Relaxed structures: R-3c GaF3(10-11) on R-3c Ga2O3(10-11)

2 cells of GaF3(10-11) on 2 of Ga2O3(10-11), with [1-10-1] along [1-10-1]; the film is strained by +3.2% and +1.9% in the plane and −1.6% along its normal. The learned potential PET-MAD placed the film on the substrate, for up to three pairs of terminations. DFT then relaxed up to 6 Å on each side of the interface, with the rest of the substrate held and the rest of the film rigid, and the same atoms of each slab alone.

The interface (60 F, 56 Ga and 54 O atoms), relaxed in r2SCAN+rVV10:
170
Lattice="2.4927 4.6996 0 -7.4782 4.6996 0 0 0 53.76" pbc="T T F"
O -3.947 4.528 6.867
O 1.039 4.528 6.867
Ga -2.439 3.928 7.61
Ga -4.932 8.627 7.61
O -1.2 2.564 7.718
O -3.693 7.264 7.718
Ga -4.686 5.668 8.074
Ga 0.299 5.668 8.074
O -6.516 5.424 8.357
O -1.531 5.424 8.357
O -3.278 3.15 9.173
O -5.771 7.849 9.173
Ga 0.027 2.318 9.272
Ga -2.466 7.018 9.272
O -1.404 0.952 9.837
O -3.897 5.652 9.837
Ga -2.497 4.293 10.42
Ga -4.99 8.993 10.42
O -0.738 3.575 10.612
O -3.231 8.275 10.612
O -6.702 6.022 11.079
O -1.716 6.022 11.079
Ga -4.978 5.304 11.435
Ga 0.008 5.304 11.435
O -3.5 3.942 11.955
O 1.485 3.942 11.955
Ga 0 2.582 12.329
Ga -2.493 7.282 12.329
O -1.736 1.837 12.705
O -4.229 6.537 12.705
O -5.742 4.328 13.144
O -0.756 4.328 13.144
Ga -2.493 3.583 13.519
Ga -4.986 8.283 13.519
O 0.98 2.238 13.952
O -1.513 6.938 13.952
Ga -4.986 5.593 14.384
Ga 0 5.593 14.384
O -3.249 4.848 14.76
O 1.736 4.848 14.76
O -1.736 2.64 15.199
O -4.229 7.339 15.199
Ga 0 1.895 15.574
Ga -2.493 6.594 15.574
O -5.966 5.249 16.007
O -0.98 5.249 16.007
Ga -2.493 3.905 16.439
Ga -4.986 8.604 16.439
O -4.229 3.159 16.815
O 0.756 3.159 16.815
O -0.756 0.951 17.254
O -3.249 5.65 17.254
Ga -4.986 4.905 17.629
Ga 0 4.905 17.629
O -1.513 3.561 18.062
O -4.005 8.26 18.062
Ga 0 2.216 18.494
Ga -2.493 6.915 18.494
O -5.742 6.17 18.87
O -0.756 6.17 18.87
O -4.229 3.962 19.309
O 0.756 3.962 19.309
Ga -2.492 3.216 19.676
Ga -4.985 7.928 19.702
O -0.991 1.871 20.094
O -3.486 6.578 20.1
Ga -5.002 5.217 20.535
Ga 0 5.206 20.553
O -6.717 4.482 20.931
O -1.733 4.481 20.907
O -3.262 2.256 21.377
O -5.739 6.939 21.399
Ga -0.02 1.495 21.696
Ga -2.498 6.217 21.676
O -3.952 4.861 22.13
O 1.003 4.881 22.152
Ga -2.481 3.494 22.619
Ga -5.03 8.174 22.726
O -0.788 2.743 22.919
O -3.239 7.506 22.956
O -1.691 5.171 23.444
O -6.692 5.165 23.514
Ga 0.098 4.623 23.846
Ga -4.887 4.658 23.76
O 1.336 3.227 24.242
O -3.638 3.114 24.318
Ga -2.605 6.446 24.491
Ga 0.056 1.868 24.559
O -4.203 5.813 24.95
O -1.705 1.244 24.971
F -0.894 3.626 25.516
Ga -2.526 2.678 25.866
F 0.622 1.268 26.318
F -1.717 6.329 26.323
F -3.15 4.091 26.937
F -1.68 1.97 27.496
F -4.165 6.693 27.53
Ga -2.77 5.702 27.939
Ga -0.072 1.159 28.003
F -6.138 4.714 28.411
F -1.127 4.789 28.403
F 0.538 2.677 28.822
F -2.022 7.201 28.917
F 1.421 5.008 29.316
F -3.571 4.93 29.474
Ga -5.145 3.997 29.877
Ga -0.182 4.095 29.871
F -1.666 3.02 30.353
F -4.203 7.744 30.369
F -5.736 5.553 30.846
F -0.753 5.561 30.87
F 0.792 3.372 31.327
F -4.215 3.326 31.398
Ga -2.656 2.367 31.844
Ga -5.149 7.067 31.844
F -1.099 1.36 32.309
F -3.592 6.059 32.309
F -2.027 3.859 32.829
F -4.519 8.559 32.829
F -6.087 6.373 33.341
F -1.101 6.373 33.341
Ga -0.163 0.66 33.805
Ga -2.656 5.36 33.805
F -4.216 4.356 34.268
F 0.77 4.356 34.268
F -0.789 2.154 34.79
F -3.281 6.854 34.79
F -6.705 4.665 35.302
F -1.72 4.665 35.302
Ga -5.149 3.656 35.766
Ga -0.163 3.656 35.766
F -3.592 2.648 36.231
F 1.394 2.648 36.231
F -4.52 5.148 36.751
F 0.466 5.148 36.751
F -1.101 2.962 37.263
F -3.594 7.661 37.263
Ga -2.656 1.949 37.727
Ga -5.149 6.648 37.727
F -6.709 5.644 38.19
F -1.723 5.644 38.19
F -3.281 3.443 38.712
F 1.704 3.443 38.712
F -1.72 1.254 39.224
F -4.212 5.954 39.224
Ga -0.164 0.245 39.688
Ga -2.656 4.944 39.688
F -6.085 3.937 40.153
F -1.099 3.937 40.153
F 0.422 1.749 40.675
F -2.04 6.431 40.68
F -3.606 4.247 41.168
F 1.369 4.288 41.178
Ga -5.157 3.259 41.642
Ga -0.13 3.255 41.659
F -4.235 7.006 42.076
F -1.72 2.367 42.233
F -5.811 4.743 42.63
F -0.794 4.717 42.718
F 0.853 2.546 43.118
F -1.749 7.256 43.125
Ga -5.024 6.2 43.6
Ga -0.239 6.263 43.569
F 1.432 5.191 43.864
F -3.618 5.266 44.096
F -4.5 7.732 44.673
F -6.125 5.708 45.157
F -2.69 1.889 45.264
Ga 2.395 4.639 45.289
F 1.735 4.485 46.855

The strained slab of R-3c GaF3(10-11) alone (60 F and 20 Ga atoms), relaxed in r2SCAN+rVV10:
80
Lattice="2.4927 4.6996 0 -7.4782 4.6996 0 0 0 35.84" pbc="T T F"
F -2.064 2.812 6.838
F -0.118 0.687 8.431
Ga -2.743 2.686 8.4
F -1.714 6.331 8.552
F -3.32 4.284 9.031
F -4.217 6.744 9.661
F -1.758 2.12 9.8
Ga -0.085 1.051 10.115
Ga -2.795 5.817 10.107
F -6.051 4.76 10.595
F -1.188 4.77 10.555
F 0.474 2.603 10.938
F -1.986 7.266 11.065
F 1.391 4.964 11.448
F -3.552 4.994 11.642
Ga -0.197 4.059 11.996
Ga -5.121 4.041 12.062
F -1.685 3.024 12.52
F -4.171 7.75 12.544
F -5.74 5.556 13.041
F -0.722 5.552 13.019
F 0.8 3.351 13.457
F -4.194 3.342 13.565
Ga -2.649 2.367 14.014
Ga -5.142 7.066 14.014
F -1.092 1.36 14.479
F -3.585 6.059 14.479
F -2.02 3.859 15
F -4.512 8.559 15
F -6.08 6.372 15.511
F -1.094 6.372 15.511
Ga -0.156 0.66 15.976
Ga -2.649 5.36 15.976
F -4.209 4.356 16.438
F 0.777 4.356 16.438
F -0.782 2.154 16.96
F -3.274 6.854 16.96
F -6.698 4.665 17.473
F -1.712 4.665 17.473
Ga -5.142 3.656 17.936
Ga -0.156 3.656 17.936
F -3.585 2.648 18.401
F 1.401 2.648 18.401
F -4.512 5.148 18.922
F 0.473 5.148 18.922
F -1.094 2.962 19.433
F -3.587 7.661 19.433
Ga -2.649 1.949 19.897
Ga -5.141 6.648 19.897
F -6.701 5.644 20.36
F -1.716 5.644 20.36
F -3.274 3.442 20.882
F 1.711 3.442 20.882
F -1.712 1.254 21.394
F -4.205 5.954 21.394
Ga -0.156 0.245 21.858
Ga -2.649 4.944 21.858
F -6.077 3.937 22.323
F -1.092 3.937 22.323
F 0.429 1.749 22.846
F -2.033 6.431 22.85
F -3.599 4.247 23.338
F 1.376 4.288 23.349
Ga -5.15 3.259 23.813
Ga -0.123 3.255 23.829
F -4.228 7.006 24.246
F -1.713 2.367 24.403
F -5.804 4.743 24.8
F -0.787 4.717 24.888
F 0.86 2.546 25.289
F -1.742 7.256 25.295
Ga -0.232 6.263 25.74
Ga -5.016 6.2 25.77
F 1.44 5.191 26.034
F -3.611 5.266 26.267
F -4.492 7.732 26.844
F -6.118 5.708 27.327
F -2.683 1.889 27.434
Ga 2.402 4.639 27.459
F 1.742 4.485 29.025

The interface (60 F, 56 Ga and 54 O atoms), relaxed in r2SCAN+rVV10:
170
Lattice="2.4927 4.6996 0 -7.4782 4.6996 0 0 0 53.76" pbc="T T F"
O -3.947 4.528 6.858
O 1.039 4.528 6.858
Ga -2.439 3.928 7.601
Ga -4.932 8.627 7.601
O -1.2 2.564 7.71
O -3.693 7.264 7.71
Ga -4.686 5.668 8.065
Ga 0.299 5.668 8.065
O -6.516 5.424 8.349
O -1.531 5.424 8.349
O -3.278 3.15 9.164
O -5.771 7.849 9.164
Ga 0.027 2.318 9.263
Ga -2.466 7.018 9.263
O -1.404 0.952 9.828
O -3.897 5.652 9.828
Ga -2.497 4.293 10.412
Ga -4.99 8.993 10.412
O -0.738 3.575 10.604
O -3.231 8.275 10.604
O -6.702 6.022 11.071
O -1.716 6.022 11.071
Ga -4.978 5.304 11.426
Ga 0.008 5.304 11.426
O -3.5 3.942 11.947
O 1.485 3.942 11.947
Ga 0 2.582 12.321
Ga -2.493 7.282 12.321
O -1.736 1.837 12.696
O -4.229 6.537 12.696
O -5.742 4.328 13.135
O -0.756 4.328 13.135
Ga -2.493 3.583 13.511
Ga -4.986 8.283 13.511
O 0.98 2.238 13.943
O -1.513 6.938 13.943
Ga -4.986 5.593 14.376
Ga 0 5.593 14.376
O -3.249 4.848 14.751
O 1.736 4.848 14.751
O -1.736 2.64 15.19
O -4.229 7.339 15.19
Ga 0 1.895 15.566
Ga -2.493 6.594 15.566
O -5.966 5.249 15.998
O -0.98 5.249 15.998
Ga -2.493 3.905 16.431
Ga -4.986 8.604 16.431
O -4.229 3.159 16.806
O 0.756 3.159 16.806
O -0.756 0.951 17.245
O -3.249 5.65 17.245
Ga -4.986 4.905 17.621
Ga 0 4.905 17.621
O -1.513 3.561 18.053
O -4.005 8.26 18.053
Ga 0 2.216 18.486
Ga -2.493 6.915 18.486
O -5.742 6.17 18.861
O -0.756 6.17 18.861
O -4.229 3.962 19.3
O 0.756 3.962 19.3
Ga -2.492 3.216 19.667
Ga -4.984 7.928 19.693
O -0.991 1.871 20.086
O -3.485 6.577 20.093
Ga -5.002 5.216 20.526
Ga -0.001 5.207 20.545
O -6.718 4.483 20.922
O -1.736 4.481 20.898
O -3.262 2.258 21.368
O -5.736 6.938 21.39
Ga -0.018 1.496 21.687
Ga -2.497 6.218 21.669
O -3.949 4.859 22.12
O 1.004 4.884 22.147
Ga -2.477 3.492 22.612
Ga -5.03 8.174 22.718
O -0.781 2.744 22.914
O -3.238 7.506 22.947
O -1.692 5.171 23.435
O -6.69 5.167 23.505
Ga -4.886 4.658 23.75
Ga 0.098 4.625 23.84
O 1.332 3.225 24.231
O -3.637 3.116 24.312
Ga -2.604 6.446 24.482
Ga 0.056 1.867 24.551
O -4.202 5.812 24.941
O -1.702 1.244 24.967
F -0.891 3.621 25.509
Ga -2.524 2.678 25.858
F 0.619 1.266 26.308
F -1.715 6.33 26.314
F -3.149 4.09 26.927
F -1.68 1.968 27.489
F -4.164 6.692 27.522
Ga -2.768 5.7 27.93
Ga -0.072 1.158 27.993
F -6.139 4.713 28.4
F -1.125 4.788 28.393
F 0.533 2.676 28.809
F -2.019 7.198 28.909
F 1.418 5.013 29.306
F -3.569 4.931 29.466
Ga -5.143 3.996 29.865
Ga -0.18 4.095 29.861
F -1.668 3.024 30.343
F -4.199 7.743 30.362
F -5.731 5.549 30.837
F -0.752 5.56 30.859
F 0.793 3.377 31.319
F -4.215 3.324 31.386
Ga -2.656 2.366 31.835
Ga -5.149 7.066 31.835
F -1.099 1.359 32.3
F -3.592 6.059 32.3
F -2.027 3.859 32.821
F -4.519 8.558 32.821
F -6.087 6.372 33.333
F -1.101 6.372 33.333
Ga -0.163 0.659 33.797
Ga -2.656 5.359 33.797
F -4.216 4.355 34.259
F 0.77 4.355 34.259
F -0.788 2.153 34.781
F -3.281 6.853 34.781
F -6.705 4.664 35.294
F -1.719 4.664 35.294
Ga -5.149 3.655 35.757
Ga -0.163 3.655 35.757
F -3.592 2.648 36.222
F 1.394 2.648 36.222
F -4.519 5.147 36.743
F 0.466 5.147 36.743
F -1.101 2.961 37.254
F -3.594 7.66 37.254
Ga -2.656 1.948 37.718
Ga -5.149 6.648 37.718
F -6.708 5.644 38.181
F -1.723 5.644 38.181
F -3.281 3.442 38.703
F 1.704 3.442 38.703
F -1.719 1.253 39.216
F -4.212 5.953 39.216
Ga -0.163 0.244 39.679
Ga -2.656 4.944 39.679
F -6.084 3.936 40.144
F -1.099 3.936 40.144
F 0.414 1.755 40.66
F -2.042 6.426 40.677
F -3.606 4.244 41.161
F 1.369 4.298 41.175
Ga -5.157 3.254 41.638
Ga -0.13 3.259 41.65
F -4.231 6.997 42.075
F -1.717 2.363 42.222
F -5.818 4.734 42.623
F -0.801 4.723 42.707
F 0.845 2.535 43.108
F -1.743 7.254 43.121
Ga -5.028 6.189 43.595
Ga -0.234 6.262 43.562
F 1.428 5.17 43.849
F -3.62 5.265 44.097
F -4.522 7.722 44.684
F -6.122 5.69 45.147
F -2.666 1.893 45.256
Ga 2.383 4.635 45.283
F 1.725 4.534 46.864

The strained slab of R-3c GaF3(10-11) alone (60 F and 20 Ga atoms), relaxed in r2SCAN+rVV10:
80
Lattice="2.4927 4.6996 0 -7.4782 4.6996 0 0 0 35.84" pbc="T T F"
F -2.067 2.814 6.829
F -0.112 0.686 8.42
Ga -2.745 2.687 8.39
F -1.715 6.332 8.543
F -3.32 4.286 9.021
F -4.216 6.748 9.651
F -1.76 2.12 9.789
Ga -0.084 1.051 10.104
Ga -2.795 5.817 10.097
F -1.188 4.771 10.546
F -6.055 4.757 10.584
F 0.475 2.606 10.925
F -1.986 7.264 11.058
F 1.393 4.961 11.435
F -3.555 4.996 11.632
Ga -0.197 4.06 11.989
Ga -5.124 4.041 12.053
F -1.682 3.023 12.511
F -4.174 7.75 12.534
F -5.739 5.555 13.035
F -0.721 5.553 13.009
F 0.801 3.35 13.448
F -4.196 3.339 13.552
Ga -2.649 2.366 14.005
Ga -5.141 7.066 14.005
F -1.091 1.359 14.469
F -3.584 6.059 14.469
F -2.019 3.859 14.99
F -4.512 8.558 14.99
F -6.079 6.372 15.502
F -1.094 6.372 15.502
Ga -0.156 0.66 15.966
Ga -2.648 5.359 15.966
F -4.208 4.355 16.428
F 0.777 4.355 16.428
F -0.781 2.153 16.95
F -3.274 6.853 16.95
F -6.697 4.664 17.463
F -1.712 4.664 17.463
Ga -5.141 3.655 17.926
Ga -0.156 3.655 17.926
F -3.584 2.648 18.391
F 1.401 2.648 18.391
F -4.512 5.147 18.912
F 0.474 5.147 18.912
F -1.094 2.961 19.424
F -3.586 7.661 19.424
Ga -2.648 1.948 19.888
Ga -5.141 6.648 19.888
F -6.701 5.644 20.35
F -1.715 5.644 20.35
F -3.274 3.442 20.872
F 1.712 3.442 20.872
F -1.712 1.254 21.385
F -4.205 5.953 21.385
Ga -0.156 0.244 21.848
Ga -2.649 4.944 21.848
F -6.077 3.937 22.313
F -1.091 3.937 22.313
F 0.421 1.755 22.829
F -2.034 6.426 22.846
F -3.598 4.244 23.331
F 1.376 4.298 23.345
Ga -5.149 3.254 23.807
Ga -0.123 3.259 23.819
F -4.224 6.997 24.244
F -1.709 2.363 24.391
F -5.811 4.734 24.792
F -0.793 4.724 24.877
F 0.853 2.535 25.277
F -1.735 7.254 25.29
Ga -0.226 6.262 25.731
Ga -5.02 6.189 25.764
F 1.436 5.171 26.018
F -3.613 5.266 26.267
F -4.515 7.722 26.853
F -6.114 5.69 27.316
F -2.658 1.893 27.425
Ga 2.391 4.635 27.453
F 1.732 4.534 29.033

The interface (60 F, 56 Ga and 54 O atoms), relaxed in r2SCAN+rVV10:
170
Lattice="2.4927 4.6996 0 -7.4782 4.6996 0 0 0 53.76" pbc="T T F"
O -3.947 4.528 6.592
O 1.039 4.528 6.592
Ga -2.439 3.928 7.335
Ga -4.932 8.627 7.335
O -1.2 2.564 7.443
O -3.693 7.264 7.443
Ga -4.686 5.668 7.799
Ga 0.299 5.668 7.799
O -6.516 5.424 8.082
O -1.531 5.424 8.082
O -3.278 3.15 8.898
O -5.771 7.849 8.898
Ga 0.027 2.318 8.997
Ga -2.466 7.018 8.997
O -1.404 0.952 9.562
O -3.897 5.652 9.562
Ga -2.497 4.293 10.146
Ga -4.99 8.993 10.146
O -0.738 3.575 10.337
O -3.231 8.275 10.337
O -6.702 6.022 10.804
O -1.716 6.022 10.804
Ga -4.978 5.304 11.16
Ga 0.008 5.304 11.16
O -3.5 3.942 11.681
O 1.485 3.942 11.681
Ga 0 2.582 12.054
Ga -2.493 7.282 12.054
O -1.736 1.837 12.43
O -4.229 6.537 12.43
O -5.742 4.328 12.869
O -0.756 4.328 12.869
Ga -2.493 3.583 13.244
Ga -4.986 8.283 13.244
O 0.98 2.238 13.677
O -1.513 6.938 13.677
Ga -4.986 5.593 14.11
Ga 0 5.593 14.11
O -3.249 4.848 14.485
O 1.736 4.848 14.485
O -1.736 2.64 14.924
O -4.229 7.339 14.924
Ga 0 1.895 15.299
Ga -2.493 6.594 15.299
O -5.966 5.249 15.732
O -0.98 5.249 15.732
Ga -2.493 3.905 16.165
Ga -4.986 8.604 16.165
O -4.229 3.159 16.54
O 0.756 3.159 16.54
O -0.756 0.951 16.979
O -3.249 5.65 16.979
Ga -4.986 4.905 17.354
Ga 0 4.905 17.354
O -1.513 3.561 17.787
O -4.005 8.26 17.787
Ga 0 2.216 18.22
Ga -2.493 6.915 18.22
O -5.742 6.17 18.595
O -0.756 6.17 18.595
O -4.229 3.962 19.034
O 0.756 3.962 19.034
Ga -2.491 3.209 19.42
Ga -4.986 7.932 19.423
O -0.996 1.856 19.813
O -3.494 6.582 19.797
Ga -4.999 5.219 20.249
Ga 0.001 5.195 20.304
O -6.704 4.473 20.657
O -1.727 4.478 20.657
O -3.253 2.243 21.125
O -5.742 6.926 21.127
Ga -2.509 6.225 21.349
Ga -0.014 1.465 21.393
O -3.927 4.889 21.828
O 1.036 4.827 21.9
Ga -2.448 3.484 22.432
Ga -5.044 8.137 22.477
O -0.799 2.651 22.616
O -3.267 7.431 22.649
O -6.659 5.12 23.296
O -1.557 5.091 23.286
Ga -4.875 4.626 23.414
Ga 0.258 4.757 23.68
O 1.287 3.178 24.025
O -3.654 3.261 23.966
Ga -0.044 1.895 24.246
Ga -2.334 6.526 24.179
O -4.073 5.839 24.61
O -1.565 1.22 24.873
F -2.027 6.134 26.009
F -0.569 3.412 26.11
Ga -3.761 5.295 26.315
F -5.282 4.188 26.449
F -4.439 6.751 27.183
F -2.821 4.112 27.342
F 2.261 4.625 27.545
Ga -1.05 3.495 27.819
Ga -3.822 8.362 28.031
F 0.448 2.561 28.415
F -2.249 7.285 28.454
F -0.675 5.081 28.676
F -5.46 5.085 28.978
F -2.052 2.65 29.159
F -4.587 7.597 29.6
Ga -1.183 6.559 29.806
Ga -6.126 6.574 29.935
F -0.19 0.875 30.381
F -2.688 5.536 30.351
F -4.164 3.358 30.846
F 0.696 3.38 30.89
F -0.192 5.853 31.255
F -5.204 5.857 31.433
Ga -3.645 4.883 31.847
Ga 1.341 4.883 31.847
F -2.088 3.876 32.312
F -4.58 8.575 32.312
F -0.523 1.676 32.832
F -3.015 6.375 32.832
F -4.583 4.189 33.344
F 0.403 4.189 33.344
Ga -1.152 3.176 33.808
Ga -3.645 7.876 33.808
F -2.712 2.172 34.271
F -5.204 6.872 34.271
F -6.763 4.67 34.793
F -1.777 4.67 34.793
F -0.215 2.482 35.305
F -2.708 7.181 35.305
Ga -6.138 6.172 35.769
Ga -1.152 6.172 35.769
F -4.58 5.165 36.234
F 0.405 5.165 36.234
F -3.015 2.964 36.754
F -5.508 7.664 36.754
F 0.403 0.778 37.266
F -2.09 5.478 37.266
Ga -3.644 4.465 37.73
Ga 1.341 4.465 37.73
F -5.204 3.461 38.193
F -0.219 3.461 38.193
F -1.777 1.259 38.715
F -4.27 5.959 38.715
F -2.708 3.77 39.227
F -5.201 8.47 39.227
Ga -1.152 2.761 39.691
Ga -3.645 7.46 39.691
F 0.405 1.754 40.155
F -2.088 6.453 40.155
F -0.505 4.259 40.633
F -5.605 4.278 40.75
F -2.107 2.084 41.177
F -4.548 6.73 41.192
Ga -1.15 5.732 41.597
Ga -6.138 5.856 41.721
F -2.676 4.651 42.048
F -0.186 0.28 42.321
F -1.871 7.244 42.503
F 0.877 2.679 42.71
F -0.207 5.089 43.058
F -5.067 5.11 43.251
Ga -3.667 3.972 43.478
Ga 1.335 4.25 43.835
F -2.359 4.633 44.616
F -4.735 8.233 44.579
F -3.364 2.567 44.717
F -1.06 1.297 44.783
F 0.057 3.637 45.118
Ga -1.628 2.937 45.46
F -1.842 3.099 47.159

The strained slab of R-3c GaF3(10-11) alone (60 F and 20 Ga atoms), relaxed in r2SCAN+rVV10:
80
Lattice="2.4927 4.6996 0 -7.4782 4.6996 0 0 0 35.84" pbc="T T F"
F -3.06 5.341 6.69
F -1.104 3.215 8.281
Ga -3.736 5.215 8.251
F -5.2 4.161 8.403
F -4.312 6.815 8.883
F 2.272 4.576 9.512
F -2.751 4.649 9.651
Ga -1.075 3.58 9.965
Ga -3.785 8.346 9.959
F 0.433 2.586 10.446
F -2.177 7.301 10.407
F -0.517 5.135 10.787
F -5.469 5.094 10.919
F -2.09 2.791 11.298
F -4.545 7.524 11.492
Ga -1.187 6.59 11.85
Ga -6.115 6.57 11.914
F -0.18 0.881 12.393
F -2.672 5.554 12.372
F -4.207 3.384 12.869
F 0.748 3.384 12.896
F -0.191 5.88 13.309
F -5.187 5.867 13.414
Ga -3.639 4.896 13.864
Ga 1.346 4.896 13.864
F -2.082 3.889 14.329
F -4.575 8.589 14.329
F -0.517 1.689 14.85
F -3.01 6.389 14.85
F -4.577 4.202 15.362
F 0.408 4.202 15.362
Ga -1.146 3.189 15.826
Ga -3.639 7.889 15.826
F -2.706 2.185 16.288
F -5.199 6.885 16.288
F -6.757 4.683 16.81
F -1.772 4.683 16.81
F -0.21 2.495 17.323
F -2.703 7.194 17.323
Ga -6.132 6.185 17.786
Ga -1.147 6.185 17.786
F -4.575 5.178 18.251
F 0.41 5.178 18.251
F -3.01 2.978 18.772
F -5.503 7.677 18.772
F 0.408 0.791 19.283
F -2.085 5.491 19.283
Ga -3.639 4.478 19.747
Ga 1.346 4.478 19.747
F -5.199 3.474 20.21
F -0.214 3.474 20.21
F -1.772 1.272 20.732
F -4.265 5.972 20.732
F -2.703 3.783 21.245
F -5.195 8.483 21.245
Ga -1.147 2.774 21.708
Ga -3.639 7.473 21.708
F 0.41 1.767 22.173
F -2.082 6.466 22.173
F -0.499 4.272 22.651
F -5.599 4.292 22.768
F -2.101 2.097 23.195
F -4.543 6.743 23.209
Ga -1.144 5.745 23.615
Ga -6.132 5.869 23.739
F -2.67 4.664 24.066
F -0.181 0.293 24.338
F -1.866 7.257 24.521
F 0.882 2.692 24.727
F -0.202 5.103 25.075
F -5.061 5.123 25.268
Ga -3.661 3.985 25.496
Ga 1.341 4.263 25.853
F -2.353 4.646 26.634
F -4.729 8.246 26.596
F -3.359 2.581 26.735
F -1.054 1.31 26.8
F 0.062 3.65 27.136
Ga -1.622 2.95 27.477
F -1.837 3.112 29.176
